Relaxed point defects in Al7BN8 (Cm)

Each is one defect in a periodic cell, named by the atoms that it adds and removes. Nearby atoms may have rearranged, and its site needn't be the most stable one. Unless it was free, the lattice is the bulk crystal's, which may come from another functional.

One interstitial Cl atom (Al42B6ClN48, atomic moments summing to 0.7 μB), loosely relaxed in r2SCAN:
97
Lattice="9.7652 0 0.0056 4.8826 -9.1364 0.0028 -0.0178 0 -10.5572" pbc="T T T"
Al 5.002 -6.113 -10.55
N 12.876 -6.066 -10.517
Al 4.812 -3.074 -10.534
N 8.018 -3.058 -10.542
N 3.108 -0.021 -10.538
Al 4.982 -0.023 -10.53
Al 9.739 -0.032 -10.548
Al 2.492 -4.426 -9.872
N 5.586 -4.59 -9.715
Al 7.432 -4.576 -9.682
N 5.444 -7.658 -9.629
Al 7.338 -7.664 -9.647
N 10.351 -7.61 -9.613
Al 12.227 -7.601 -9.623
N 10.393 -4.593 -9.643
N 5.474 -1.563 -9.639
Al 7.349 -1.59 -9.633
Al 2.508 -1.544 -9.638
N 10.381 -1.525 -9.637
N 3.508 -3.276 -8.599
Al 5.145 -4.446 -7.954
Al 9.745 -7.724 -7.853
Al 4.847 -1.588 -7.878
Al 9.831 -1.534 -7.866
N 7.852 -7.676 -7.801
Al 4.911 -7.612 -7.844
Al 9.853 -4.609 -7.847
N 7.934 -4.474 -7.8
N 7.933 -1.718 -7.793
N 12.731 -7.67 -7.723
N 2.953 -1.114 -7.748
Cl 2.912 -5.076 -7.649
Al 2.497 -2.767 -7.054
N 5.639 -9.108 -6.996
B 7.287 -9.031 -6.998
Al 7.348 -6.077 -6.972
N 5.489 -6.049 -7.021
N 10.447 -3.065 -7.017
N 5.784 -3.023 -6.981
B 7.369 -3.05 -6.976
N 5.49 -0.081 -6.989
N 10.504 -6.266 -6.932
Al 7.324 -0.164 -6.946
B 12.041 -6.59 -6.751
N 7.827 -9.114 -5.383
N 7.879 -3.087 -5.379
N 12.686 -6.273 -5.322
Al 4.852 -6.138 -5.281
N 3.12 -3.07 -5.337
Al 5.005 -3.075 -5.268
Al 9.766 -3.081 -5.29
Al 0.078 -0.025 -5.255
Al 4.839 -0.044 -5.269
Al 9.811 -6.162 -5.198
N 7.955 -6.118 -5.234
N 7.968 -0.072 -5.222
Al 2.466 -4.59 -4.426
N 5.459 -4.629 -4.372
Al 7.345 -4.625 -4.357
N 10.359 -4.594 -4.384
Al 2.474 -1.556 -4.413
N 10.361 -1.576 -4.379
N 5.475 -1.541 -4.352
Al 12.21 -7.765 -4.266
N 10.335 -7.7 -4.312
N 5.457 -7.621 -4.347
Al 7.335 -7.607 -4.339
Al 7.352 -1.557 -4.339
Al 4.938 -7.655 -2.566
Al 4.932 -4.579 -2.588
Al 9.822 -4.604 -2.597
N 3.02 -4.489 -2.609
N 3.016 -1.638 -2.614
Al 4.934 -1.564 -2.577
Al 9.811 -1.53 -2.598
N 12.788 -7.792 -2.466
Al 9.805 -7.637 -2.543
N 7.895 -7.506 -2.506
N 7.904 -4.723 -2.524
N 7.9 -1.426 -2.507
N 10.551 -3.061 -1.795
B 2.434 -3.01 -1.846
N 5.692 -6.12 -1.747
B 7.334 -6.124 -1.724
N 10.422 -6.11 -1.715
Al 12.263 -6.11 -1.717
N 5.524 -3.073 -1.714
Al 7.362 -3.076 -1.694
N 0.645 -0.033 -1.717
Al 2.486 -0.035 -1.71
N 5.69 -0.029 -1.721
B 7.324 -0.034 -1.689
N 2.944 -2.99 -0.406
N 7.888 -6.133 -0.137
N 7.854 -0.024 -0.095
Al 9.78 -6.116 0.007
Al 9.899 -3.043 -0.01

One interstitial Cl atom (Al42B6ClN48, charge +2, atomic moments summing to 0.7 μB), loosely relaxed in r2SCAN:
97
Lattice="9.7652 0 0.0056 4.8826 -9.1364 0.0028 -0.0178 0 -10.5572" pbc="T T T"
N 3.094 -0.013 -10.55
Al 7.234 -4.616 -10.058
Al 2.559 -4.523 -9.876
Al 7.325 -7.677 -9.67
N 5.437 -4.558 -9.718
N 10.468 -4.615 -9.717
Al 7.313 -1.555 -9.724
Al 2.422 -1.497 -9.695
N 5.446 -1.539 -9.69
N 5.447 -7.654 -9.632
N 10.327 -7.594 -9.624
Al 12.203 -7.577 -9.638
N 10.306 -1.533 -9.63
Cl 8.189 -4.78 -8.084
N 2.945 -4.341 -8.05
Al 4.814 -4.545 -7.959
Al 4.811 -1.406 -7.969
Al 4.916 -7.627 -7.867
Al 9.761 -7.646 -7.87
Al 10.731 -4.642 -7.889
N 7.847 -7.805 -7.802
N 7.805 -1.645 -7.838
Al 9.789 -1.59 -7.85
N 2.95 -1.296 -7.846
N 12.77 -7.533 -7.744
N 5.509 -2.938 -7.154
B 6.965 -2.639 -7.093
B 2.412 -0.015 -7.063
N 5.458 -6.045 -7.041
N 10.423 -3.071 -6.955
Al 2.525 -2.875 -6.988
N 0.75 -0.022 -7.029
N 5.496 -0.006 -7.017
Al 7.323 -0.027 -6.961
Al 7.25 -6.33 -6.87
N 10.666 -6.243 -6.94
B 12.13 -6.556 -6.749
N 7.441 -3.451 -5.976
N 12.746 -6.194 -5.399
N 2.968 -0.028 -5.421
Al 4.866 -6.122 -5.285
N 3.121 -3.067 -5.273
Al 4.983 -3.069 -5.273
Al 0.12 -0.026 -5.263
Al 4.856 -0.027 -5.292
N 7.998 -0.026 -5.257
N 8.004 -6.155 -5.236
Al 9.869 -6.135 -5.221
Al 9.911 -3.071 -5.189
N 8.053 -3.003 -4.803
N 10.376 -7.686 -4.355
N 5.494 -7.609 -4.38
Al 2.517 -4.581 -4.379
N 5.462 -4.622 -4.379
N 10.425 -4.617 -4.353
Al 2.513 -1.555 -4.369
N 5.511 -1.528 -4.388
Al 7.373 -7.657 -4.344
Al 12.245 -7.7 -4.307
Al 7.345 -4.696 -4.3
N 10.419 -1.531 -4.334
Al 7.364 -1.381 -4.208
Al 4.955 -7.649 -2.59
Al 9.828 -7.633 -2.584
Al 4.945 -4.588 -2.592
Al 9.844 -4.613 -2.583
N 3.046 -4.481 -2.552
N 3.039 -1.657 -2.555
Al 4.946 -1.55 -2.601
Al 9.851 -1.509 -2.567
N 12.809 -7.764 -2.512
N 7.918 -7.536 -2.542
N 7.918 -4.776 -2.489
N 7.933 -1.344 -2.443
B 7.359 -6.165 -1.755
N 5.701 -6.123 -1.762
N 5.564 -3.065 -1.767
N 10.573 -3.055 -1.762
B 2.456 -3.008 -1.77
Al 7.401 -3.049 -1.781
N 5.699 -0.019 -1.752
N 10.427 -6.127 -1.731
Al 12.26 -6.121 -1.73
N 0.659 -0.007 -1.705
Al 2.494 -0.021 -1.718
B 7.34 -0.007 -1.689
N 2.988 -2.98 -0.258
N 7.865 -6.186 -0.213
N 12.722 -9.123 -0.095
Al 4.864 -3.015 -0.074
Al 9.863 -9.125 -0.016
Al 4.975 -6.15 -0.028
Al 9.774 -6.103 -0.018
N 12.896 -6.125 0
N 8.003 -3.058 -0.026
Al 9.888 -3.079 0.003
Al 9.735 -0.017 0.003

One interstitial Cl atom (Al42B6ClN48, charge +4, atomic moments summing to 0.7 μB), loosely relaxed in r2SCAN:
97
Lattice="9.7652 0 0.0056 4.8826 -9.1364 0.0028 -0.0178 0 -10.5572" pbc="T T T"
Al 7.239 -4.621 -10.048
Al 2.562 -4.534 -9.88
Al 7.308 -1.54 -9.772
Al 7.323 -7.686 -9.668
N 5.443 -4.557 -9.71
N 10.465 -4.621 -9.719
N 5.446 -1.551 -9.676
Al 2.435 -1.5 -9.713
N 10.321 -1.527 -9.653
N 5.446 -7.658 -9.638
N 10.333 -7.599 -9.626
Al 12.204 -7.57 -9.646
Cl 8.162 -4.775 -8.04
Al 4.835 -4.569 -7.961
N 2.963 -4.361 -8.045
Al 4.827 -1.41 -7.957
Al 9.767 -7.657 -7.88
Al 4.914 -7.625 -7.878
Al 10.724 -4.668 -7.91
N 7.831 -1.584 -7.899
Al 9.828 -1.561 -7.888
N 7.859 -7.828 -7.804
N 2.967 -1.314 -7.846
N 12.77 -7.521 -7.743
B 7.021 -2.547 -7.196
N 5.632 -2.954 -7.084
B 2.41 -0.029 -7.054
Al 12.2 -9.128 -6.964
N 5.457 -6.056 -7.035
N 10.422 -3.074 -7.004
Al 2.543 -2.892 -7.021
N 0.757 -0.022 -7.033
N 5.497 -0.013 -7.006
Al 7.234 -6.387 -6.881
N 10.662 -6.243 -6.942
B 12.128 -6.542 -6.761
N 7.769 -3.176 -6.04
N 12.734 -6.193 -5.4
N 2.949 -0.04 -5.424
Al 4.856 -6.132 -5.295
N 3.075 -3.077 -5.274
Al 0.103 -0.022 -5.275
Al 4.838 -0.02 -5.295
N 7.981 -0.045 -5.254
N 7.98 -6.142 -5.245
Al 9.856 -6.148 -5.233
Al 4.938 -3.059 -5.236
Al 10.138 -3.093 -5.232
N 7.895 -3.026 -4.846
N 10.361 -7.688 -4.357
N 5.482 -7.613 -4.384
Al 2.512 -4.614 -4.366
N 5.474 -4.611 -4.385
N 10.393 -4.625 -4.352
Al 2.502 -1.547 -4.359
N 5.476 -1.526 -4.366
Al 7.357 -7.681 -4.349
Al 12.234 -7.684 -4.31
N 10.368 -1.551 -4.348
Al 7.285 -4.881 -4.138
Al 7.281 -1.273 -4.121
Al 4.943 -7.653 -2.593
Al 9.821 -7.633 -2.579
Al 4.922 -4.583 -2.572
Al 9.858 -4.611 -2.558
N 3.033 -4.483 -2.558
N 3.02 -1.654 -2.56
Al 4.915 -1.546 -2.566
Al 9.843 -1.519 -2.553
N 12.795 -7.774 -2.517
N 7.907 -7.527 -2.548
N 7.939 -4.743 -2.452
N 7.933 -1.362 -2.429
N 5.703 -6.122 -1.77
N 5.551 -3.064 -1.763
N 10.578 -3.058 -1.765
B 2.444 -3.02 -1.769
B 12.213 -9.123 -1.671
B 7.34 -6.196 -1.728
N 10.422 -6.132 -1.73
Al 12.253 -6.13 -1.727
Al 7.385 -3.039 -1.744
N 0.651 -0.008 -1.721
Al 2.482 -0.018 -1.717
N 5.693 -0.018 -1.745
N 2.989 -2.989 -0.259
N 7.859 -6.192 -0.209
N 12.721 -9.112 -0.113
Al 4.861 -3.026 -0.065
Al 9.86 -9.128 -0.006
Al 4.981 -6.148 -0.025
Al 9.773 -6.114 -0.017
N 12.904 -6.126 -0.009
N 8.009 -3.062 -0.013
Al 9.896 -3.081 0.002
N 3.114 -0.012 -0.001
Al 9.739 -0.014 -0.011

One interstitial O atom (Al42B6N48O, charge -2), loosely relaxed in r2SCAN:
97
Lattice="9.7652 0 0.0056 4.8826 -9.1364 0.0028 -0.0178 0 -10.5572" pbc="T T T"
Al 9.867 -9.133 -10.527
Al 4.983 -6.094 -10.532
Al 9.746 -6.075 -10.542
N 12.869 -6.065 -10.519
Al 4.755 -3.047 -10.47
N 8.011 -3.045 -10.527
Al 9.904 -3.044 -10.548
N 3.104 -0.028 -10.523
Al 9.747 -0.013 -10.541
N 5.507 -4.582 -9.652
N 5.504 -1.51 -9.652
Al 7.345 -7.658 -9.632
N 5.461 -7.644 -9.631
N 10.343 -7.581 -9.628
Al 12.228 -7.571 -9.629
N 10.383 -4.582 -9.63
Al 2.537 -4.519 -9.585
Al 7.358 -4.538 -9.635
Al 2.536 -1.576 -9.585
Al 7.355 -1.554 -9.634
N 10.382 -1.506 -9.63
O 3.64 -3.046 -8.724
Al 4.803 -4.522 -7.9
Al 4.801 -1.572 -7.9
N 7.862 -7.656 -7.795
Al 9.77 -7.653 -7.847
Al 4.888 -7.573 -7.85
N 12.745 -7.573 -7.791
Al 9.847 -4.574 -7.849
N 7.916 -4.428 -7.791
N 7.914 -1.666 -7.79
Al 9.845 -1.514 -7.849
N 2.901 -4.939 -7.686
N 2.901 -1.152 -7.683
Al 2.539 -3.044 -7.112
N 5.618 -9.075 -6.987
B 7.264 -9.059 -6.972
B 12.148 -6.17 -6.971
N 10.503 -6.148 -6.987
N 5.48 -6.046 -7.003
Al 7.324 -6.04 -6.979
N 5.707 -3.047 -7.007
B 7.306 -3.046 -7.009
N 10.434 -3.043 -7.012
Al 7.321 -0.052 -6.979
N 5.478 -0.045 -7.003
N 7.816 -9.081 -5.35
N 7.852 -3.046 -5.377
Al 4.949 -9.117 -5.251
Al 4.83 -6.084 -5.284
Al 9.832 -6.109 -5.251
N 12.699 -6.147 -5.349
N 3.112 -3.045 -5.321
Al 4.989 -3.045 -5.274
Al 9.749 -3.045 -5.302
Al 4.829 -0.007 -5.283
N 7.958 -6.08 -5.237
N 7.957 -0.012 -5.238
N 5.463 -4.587 -4.352
Al 7.339 -4.588 -4.356
N 10.343 -4.551 -4.378
Al 2.465 -4.549 -4.426
Al 2.464 -1.542 -4.425
N 5.463 -1.503 -4.351
Al 7.339 -1.504 -4.356
N 10.343 -1.539 -4.377
Al 12.21 -7.663 -4.335
N 5.446 -7.577 -4.339
Al 7.328 -7.566 -4.337
N 10.329 -7.648 -4.337
Al 4.92 -7.623 -2.564
Al 9.803 -7.604 -2.562
Al 9.801 -4.581 -2.598
N 3.004 -4.466 -2.598
Al 4.918 -4.544 -2.572
N 3.003 -1.627 -2.597
Al 4.917 -1.545 -2.571
Al 9.801 -1.509 -2.597
N 12.769 -7.745 -2.495
N 7.888 -7.485 -2.497
N 7.886 -4.694 -2.514
N 7.887 -1.398 -2.513
B 2.406 -3.047 -1.796
N 10.521 -3.045 -1.793
N 10.562 -9.133 -1.731
B 12.2 -9.135 -1.701
N 5.68 -6.092 -1.735
B 7.318 -6.095 -1.705
N 10.401 -6.083 -1.716
Al 12.245 -6.067 -1.694
N 5.5 -3.045 -1.677
Al 7.343 -3.046 -1.674
N 0.636 -0.006 -1.721
Al 2.48 -0.025 -1.698
N 2.886 -3.046 -0.355
N 12.746 -9.131 -0.116
N 7.863 -6.1 -0.12

One interstitial O atom (Al42B6N48O), loosely relaxed in r2SCAN:
97
Lattice="9.7652 0 0.0056 4.8826 -9.1364 0.0028 -0.0178 0 -10.5572" pbc="T T T"
Al 5.005 -6.132 -10.517
N 12.9 -6.12 -10.535
Al 4.878 -3.085 -10.546
N 8.024 -3.076 -10.507
Al 9.91 -3.064 -10.543
Al 7.364 -7.697 -9.652
Al 2.492 -4.627 -9.67
Al 7.385 -4.608 -9.685
N 10.392 -4.627 -9.679
N 5.437 -1.558 -9.68
Al 2.574 -1.53 -9.667
N 10.476 -1.53 -9.697
N 5.478 -7.687 -9.628
N 10.377 -7.61 -9.635
Al 12.261 -7.612 -9.645
N 5.509 -4.577 -9.586
Al 7.334 -1.561 -9.649
O 8.118 -5.027 -8.078
N 8.224 -1.087 -8.037
Al 9.829 -7.679 -7.865
Al 4.95 -7.644 -7.853
Al 9.895 -4.657 -7.911
Al 10.01 -1.49 -7.919
N 7.928 -7.859 -7.802
N 12.803 -7.395 -7.783
N 2.988 -4.707 -7.806
Al 4.889 -4.654 -7.823
N 7.249 -2.176 -7.778
Al 5.088 -1.607 -7.838
N 3.056 -1.457 -7.793
Al 12.273 -8.989 -6.966
Al 7.385 -6.261 -7.001
N 5.558 -6.139 -6.989
N 10.585 -6.139 -7.01
B 12.212 -6.099 -7.008
Al 2.472 -3.072 -6.979
N 10.341 -3.087 -7.041
N 0.884 -0.006 -6.999
B 2.49 -0.045 -7.004
N 5.561 -0.028 -6.985
N 5.482 -3.211 -6.814
B 6.961 -2.891 -6.616
N 12.733 -6.101 -5.386
N 2.986 -0.039 -5.384
Al 4.866 -6.122 -5.267
N 7.989 -6.113 -5.279
Al 9.869 -6.124 -5.267
N 7.764 -3.065 -5.325
Al 9.7 -3.067 -5.308
Al 0.113 -0.028 -5.272
Al 4.871 -0.04 -5.275
N 3.015 -3.078 -5.218
N 7.995 -0.017 -5.243
Al 4.849 -3.108 -5.109
N 10.366 -7.663 -4.365
Al 12.247 -7.652 -4.352
N 5.487 -7.622 -4.361
Al 7.368 -7.621 -4.371
N 10.312 -4.567 -4.371
Al 2.441 -1.57 -4.351
N 10.327 -1.58 -4.37
N 5.454 -4.65 -4.299
Al 7.326 -4.655 -4.328
Al 12.192 -4.578 -4.343
N 5.456 -1.536 -4.328
Al 7.334 -1.481 -4.312
Al 4.944 -7.654 -2.581
Al 9.825 -7.633 -2.589
Al 9.814 -4.61 -2.58
Al 9.821 -1.541 -2.581
N 12.796 -7.756 -2.529
N 7.91 -7.522 -2.539
N 7.905 -4.732 -2.51
Al 4.933 -4.606 -2.535
N 3.016 -4.474 -2.52
N 3.02 -1.684 -2.52
Al 4.937 -1.559 -2.546
N 7.909 -1.425 -2.506
N 10.58 -3.078 -1.752
N 5.698 -6.133 -1.717
B 7.334 -6.141 -1.715
N 10.42 -6.123 -1.729
Al 12.26 -6.124 -1.697
B 2.451 -3.084 -1.727
N 5.545 -3.085 -1.704
Al 7.387 -3.076 -1.687
N 0.652 -0.029 -1.734
Al 2.489 -0.03 -1.711
N 5.699 -0.016 -1.749
B 7.337 -0.012 -1.71
N 7.859 -6.147 -0.163
N 7.852 -0.019 -0.177
N 3.011 -3.097 -0.142
Al 9.764 -6.128 -0.014
Al 9.762 -0.051 -0.006
N 3.151 -0.015 -0.005
Al 5.013 -0.008 0.004

One interstitial O atom (Al42B6N48O, charge +2), loosely relaxed in r2SCAN:
97
Lattice="9.7652 0 0.0056 4.8826 -9.1364 0.0028 -0.0178 0 -10.5572" pbc="T T T"
Al 9.876 -9.124 -10.481
Al 14.62 -9.126 -10.498
Al 5.003 -6.096 -10.465
Al 9.762 -6.07 -10.509
N 12.889 -6.076 -10.478
N 8.003 -3.031 -10.497
Al 9.874 -3.011 -10.479
N 3.11 -0.014 -10.488
Al 4.886 -3.035 -10.406
O 3.123 -3 -10.001
N 5.491 -7.64 -9.59
Al 7.373 -7.633 -9.589
N 10.368 -7.568 -9.6
Al 12.246 -7.593 -9.578
N 5.501 -4.557 -9.58
N 10.393 -4.558 -9.615
Al 7.375 -4.533 -9.597
N 5.499 -1.515 -9.574
Al 7.366 -1.536 -9.589
N 10.381 -1.486 -9.586
Al 2.493 -4.624 -9.506
Al 2.479 -1.413 -9.462
N 7.912 -7.721 -7.76
Al 4.948 -7.598 -7.815
Al 9.823 -7.611 -7.816
N 12.796 -7.497 -7.766
Al 4.949 -4.581 -7.799
Al 9.828 -4.544 -7.819
N 7.914 -4.429 -7.764
N 7.904 -1.646 -7.757
Al 4.95 -1.485 -7.795
Al 9.814 -1.519 -7.803
N 3.028 -4.728 -7.701
N 3.03 -1.328 -7.675
N 5.688 -9.121 -6.971
Al 7.376 -6.081 -6.952
N 10.573 -6.081 -6.981
B 12.22 -6.118 -6.967
Al 2.494 -3.023 -6.96
N 5.682 -3.035 -6.973
B 7.322 -3.033 -6.973
N 10.421 -3.033 -6.957
B 7.331 -9.108 -6.937
N 10.417 -9.112 -6.941
Al 12.252 -9.131 -6.942
N 5.539 -6.09 -6.95
N 7.841 -9.081 -5.357
N 12.731 -6.151 -5.408
N 7.836 -3.029 -5.374
Al 4.862 -6.102 -5.252
Al 9.728 -3.019 -5.257
Al 4.974 -9.107 -5.236
Al 9.737 -9.114 -5.238
N 7.995 -6.079 -5.218
Al 9.857 -6.102 -5.236
N 3.101 -3.031 -5.204
Al 4.983 -3.031 -5.223
N 7.99 -0.007 -5.216
Al 12.192 -4.602 -4.559
Al 7.382 -4.576 -4.379
Al 2.44 -1.485 -4.429
Al 7.326 -1.489 -4.351
Al 12.226 -7.666 -4.337
N 5.468 -7.574 -4.302
Al 7.351 -7.553 -4.317
N 10.354 -7.625 -4.309
N 5.482 -4.587 -4.333
N 10.347 -4.532 -4.331
N 5.448 -1.49 -4.313
N 10.337 -1.521 -4.33
N 3.098 -4.866 -2.783
Al 9.774 -4.58 -2.569
Al 9.721 -1.412 -2.589
N 12.774 -7.832 -2.481
Al 4.922 -7.628 -2.54
Al 9.815 -7.591 -2.542
N 7.91 -7.445 -2.462
N 7.846 -4.653 -2.489
Al 5.272 -4.626 -2.533
N 2.962 -1.5 -2.548
Al 4.928 -1.504 -2.543
N 7.842 -1.398 -2.488
B 2.203 -2.674 -2.082
N 2.941 -3.921 -1.91
N 10.536 -2.94 -1.759
N 5.508 -9.123 -1.672
N 10.552 -9.126 -1.688
N 5.728 -6.146 -1.652
N 10.433 -6.059 -1.691
B 7.307 -0.019 -1.688
Al 7.335 -9.041 -1.633
Al 12.247 -6.304 -1.599
B 7.351 -6.136 -1.637
N 5.448 -3.039 -1.636
Al 7.349 -3.007 -1.639
N 12.739 -9.132 -0.08
N 7.886 -6.085 -0.084

One interstitial O atom (Al42B6N48O, charge +4), loosely relaxed in r2SCAN:
97
Lattice="9.7652 0 0.0056 4.8826 -9.1364 0.0028 -0.0178 0 -10.5572" pbc="T T T"
Al 5.01 -0.037 -10.553
Al 9.876 -3.097 -10.54
N 3.12 -0.061 -10.537
Al 7.236 -7.635 -10.084
Al 12.308 -7.719 -9.861
N 5.466 -7.681 -9.653
N 10.407 -7.617 -9.663
Al 12.222 -4.673 -9.66
Al 7.336 -4.547 -9.674
Al 2.485 -1.61 -9.742
N 5.494 -1.588 -9.682
Al 7.361 -1.608 -9.701
N 5.452 -4.584 -9.634
N 10.356 -4.638 -9.623
N 10.385 -1.537 -9.611
O 3.192 -1.874 -8.062
N 12.708 -7.907 -8.021
N 7.996 -7.378 -8.003
Al 4.8 -7.659 -7.918
Al 10.769 -7.579 -7.874
Al 4.913 -4.615 -7.875
Al 9.808 -4.556 -7.874
Al 5.006 -1.619 -7.928
Al 9.788 -1.623 -7.878
N 7.907 -4.419 -7.826
N 7.892 -1.781 -7.818
N 3.008 -4.769 -7.746
N 7.972 -8.451 -7.59
N 5.474 -6.183 -7.026
Al 2.486 -3.122 -6.992
N 5.69 -3.11 -7.021
B 7.328 -3.079 -7.019
N 10.43 -3.06 -6.989
Al 7.377 -0.238 -6.976
N 5.46 -0.045 -7.026
N 10.638 -6.002 -6.937
Al 7.233 -5.783 -6.868
N 0.765 -0.043 -6.918
B 12.12 -5.71 -6.745
B 2.095 0 -6.46
N 12.71 -6.059 -5.393
N 7.839 -3.084 -5.415
Al 4.838 -6.116 -5.264
N 7.964 -6.131 -5.268
N 3.109 -3.052 -5.28
Al 4.991 -3.08 -5.265
Al 9.733 -3.076 -5.27
N 2.891 -0.032 -5.295
Al 4.879 -0.034 -5.272
N 7.931 -0.036 -5.26
Al 9.841 -6.107 -5.219
Al 9.753 -0.037 -5.117
N 10.321 -7.664 -4.375
Al 12.194 -7.665 -4.364
N 5.481 -4.63 -4.38
N 5.45 -1.529 -4.377
Al 7.326 -1.549 -4.358
N 5.44 -7.61 -4.35
Al 7.302 -7.542 -4.262
Al 7.355 -4.597 -4.335
N 10.349 -4.563 -4.35
Al 2.46 -4.522 -4.32
Al 2.442 -1.669 -4.275
N 10.349 -1.583 -4.341
N 12.779 -7.778 -2.553
Al 4.918 -7.659 -2.558
Al 9.833 -7.643 -2.57
Al 4.94 -4.592 -2.592
Al 9.821 -4.616 -2.568
Al 4.952 -1.582 -2.583
Al 9.809 -1.567 -2.557
N 7.901 -1.45 -2.556
N 7.911 -7.527 -2.496
N 7.903 -4.741 -2.533
N 3.026 -4.479 -2.529
N 3.038 -1.72 -2.507
B 7.324 -6.078 -1.762
B 7.33 -0.082 -1.773
N 5.691 -0.045 -1.758
N 5.698 -6.122 -1.747
N 10.413 -6.127 -1.722
Al 12.246 -6.127 -1.735
B 2.444 -3.127 -1.717
N 5.539 -3.093 -1.735
Al 7.37 -3.085 -1.718
N 10.578 -3.09 -1.73
Al 2.505 -0.088 -1.749
N 0.669 -0.043 -1.732
N 7.873 -6.065 -0.178
N 2.974 -3.135 -0.162
N 7.886 -0.111 -0.238
Al 4.982 -6.098 -0.01
Al 9.777 -6.121 -0.006
N 12.902 -6.139 -0.004
Al 4.876 -3.093 -0.033
N 8.029 -3.091 -0.001
Al 9.764 -0.083 -0.03

One interstitial O atom (Al42B6N48O, charge -1, atomic moments summing to 0.7 μB), loosely relaxed in r2SCAN:
97
Lattice="9.7652 0 0.0056 4.8826 -9.1364 0.0028 -0.0178 0 -10.5572" pbc="T T T"
N 8.038 -9.124 -10.534
Al 9.932 -9.122 -10.549
Al 5.011 -6.076 -10.541
N 12.902 -6.095 -10.528
N 5.489 -7.622 -9.653
Al 7.385 -4.52 -9.659
N 10.398 -1.502 -9.666
Al 7.369 -7.639 -9.648
N 10.423 -7.586 -9.635
Al 12.336 -7.645 -9.605
Al 2.5 -4.588 -9.648
N 10.38 -4.583 -9.64
N 5.5 -4.527 -9.639
Al 2.499 -1.478 -9.648
N 5.544 -1.524 -9.633
Al 7.452 -1.487 -9.634
O 8.319 -0.151 -8.532
Al 4.887 -7.611 -7.883
Al 9.854 -7.58 -7.871
Al 4.935 -4.585 -7.86
Al 9.829 -4.517 -7.858
N 7.935 -2.232 -7.872
Al 4.995 -1.511 -7.86
Al 9.739 -1.476 -7.91
N 7.939 -7.75 -7.805
N 3.027 -4.573 -7.803
N 7.915 -4.561 -7.811
N 3.073 -1.362 -7.803
N 12.76 -7.152 -7.724
N 5.732 -9.121 -7.028
B 7.347 -9.131 -7.019
N 10.485 -9.113 -7.022
Al 12.291 -8.816 -7.037
Al 7.368 -6.15 -6.973
N 5.533 -6.101 -6.999
N 10.557 -6.021 -7.002
B 12.216 -5.938 -6.997
N 5.667 -3.083 -6.983
Al 2.487 -2.97 -6.982
N 10.418 -2.99 -7.004
B 7.279 -3.2 -6.94
N 7.887 -9.125 -5.397
N 12.746 -6.016 -5.36
N 7.852 -3.091 -5.377
Al 5.04 -9.122 -5.287
Al 9.783 -9.122 -5.299
N 12.918 -9.117 -5.337
Al 4.876 -6.073 -5.281
Al 9.886 -6.058 -5.26
Al 9.761 -3.031 -5.291
N 8.01 -6.094 -5.246
N 3.121 -3.018 -5.246
Al 4.987 -3.048 -5.244
N 5.505 -7.579 -4.368
Al 7.385 -7.582 -4.365
N 10.393 -7.618 -4.385
Al 12.276 -7.604 -4.397
Al 2.497 -1.53 -4.366
N 5.504 -1.486 -4.387
Al 7.384 -1.488 -4.434
N 10.382 -1.528 -4.369
N 5.496 -4.586 -4.343
Al 7.374 -4.612 -4.344
Al 2.489 -4.5 -4.344
N 10.373 -4.519 -4.348
N 12.816 -7.706 -2.584
Al 4.966 -7.614 -2.589
Al 9.848 -7.588 -2.6
Al 9.844 -4.565 -2.572
Al 4.961 -4.544 -2.569
Al 4.968 -1.516 -2.602
Al 9.844 -1.493 -2.592
N 7.932 -1.4 -2.607
N 7.933 -7.481 -2.529
N 7.928 -4.695 -2.513
N 3.047 -4.422 -2.508
N 3.052 -1.634 -2.53
N 10.579 -9.119 -1.782
B 12.235 -9.116 -1.783
N 5.56 -9.123 -1.723
Al 7.401 -9.127 -1.697
N 5.721 -6.078 -1.74
B 7.356 -6.076 -1.718
N 10.441 -6.082 -1.722
Al 12.284 -6.091 -1.7
B 2.477 -3.034 -1.722
N 5.559 -3.023 -1.726
Al 7.402 -3.016 -1.726
N 10.608 -3.03 -1.747
N 12.733 -9.121 -0.325
N 7.89 -6.088 -0.127
N 3.015 -3.031 -0.128
Al 14.616 -9.134 0.006
Al 9.798 -6.094 0.006
Al 4.92 -3.017 0.003
N 8.047 -3.025 -0.009
Al 9.92 -3.038 0.007
